Relaxed structures: P-6m2 WC(11-20) on R-3m LiPb(11-20)

5 cells of WC(11-20) on 4 of LiPb(11-20), with [1-100] along [1-102]; the film is strained by −0.5% and −1.0% in the plane and +0.5% along its normal. The learned potential PET-MAD placed the film on the substrate, for up to three pairs of terminations. DFT then relaxed up to 6 Å on each side of the interface, with the rest of the substrate held and the rest of the film rigid, and the same atoms of each slab alone.

The strained slab of P-6m2 WC(11-20) alone (40 C and 40 W atoms), relaxed in r2SCAN+rVV10:
80
Lattice="0.019 4.9863 0 -14.0846 0 0 0 0 23.04" pbc="T T F"
W -11.276 2.014 6.516
W -8.459 2.014 6.516
W -5.642 2.014 6.516
W -2.825 2.014 6.516
W -0.008 2.014 6.516
C -12.686 0.547 6.568
C -9.869 0.547 6.568
C -7.052 0.547 6.568
C -4.235 0.547 6.568
C -1.418 0.547 6.568
C -12.679 2.938 7.876
C -9.862 2.938 7.876
C -7.045 2.938 7.876
C -4.228 2.938 7.876
C -1.411 2.938 7.876
W -11.264 4.592 7.876
W -8.447 4.593 7.876
W -5.63 4.593 7.876
W -2.813 4.593 7.876
W 0.004 4.592 7.876
C -12.688 0.428 9.345
C -9.871 0.428 9.345
C -7.054 0.428 9.345
C -4.237 0.428 9.345
C -1.42 0.428 9.345
W -11.273 2.095 9.345
W -8.457 2.095 9.345
W -5.639 2.095 9.345
W -2.823 2.095 9.345
W -0.006 2.095 9.345
C -12.678 2.92 10.803
C -9.861 2.92 10.803
C -7.044 2.92 10.803
C -4.227 2.92 10.803
C -1.411 2.92 10.803
W -11.264 4.582 10.795
W -8.447 4.582 10.795
W -5.63 4.582 10.795
W -2.813 4.582 10.795
W 0.004 4.582 10.795
C -12.69 0.422 12.253
C -9.873 0.422 12.253
C -7.056 0.422 12.253
C -4.239 0.422 12.253
C -1.422 0.422 12.253
W -11.272 2.091 12.256
W -8.455 2.091 12.256
W -5.638 2.091 12.256
W -2.821 2.091 12.256
W -0.004 2.091 12.256
C -12.68 2.916 13.708
C -9.863 2.916 13.708
C -7.046 2.916 13.708
C -4.229 2.916 13.708
C -1.412 2.916 13.708
W -11.264 4.592 13.708
W -8.447 4.592 13.708
W -5.63 4.592 13.708
W -2.813 4.592 13.708
W 0.004 4.592 13.708
C -12.69 0.431 15.183
C -9.873 0.431 15.183
C -7.056 0.431 15.183
C -4.239 0.431 15.183
C -1.422 0.431 15.183
W -11.272 2.097 15.211
W -8.455 2.097 15.211
W -5.639 2.097 15.211
W -2.822 2.097 15.211
W -0.005 2.097 15.211
C -12.676 3.035 16.485
C -9.859 3.035 16.485
C -7.042 3.035 16.485
C -4.225 3.035 16.485
C -1.408 3.035 16.485
W -11.266 4.498 16.528
W -8.449 4.498 16.528
W -5.632 4.498 16.528
W -2.815 4.498 16.528
W 0.002 4.498 16.528
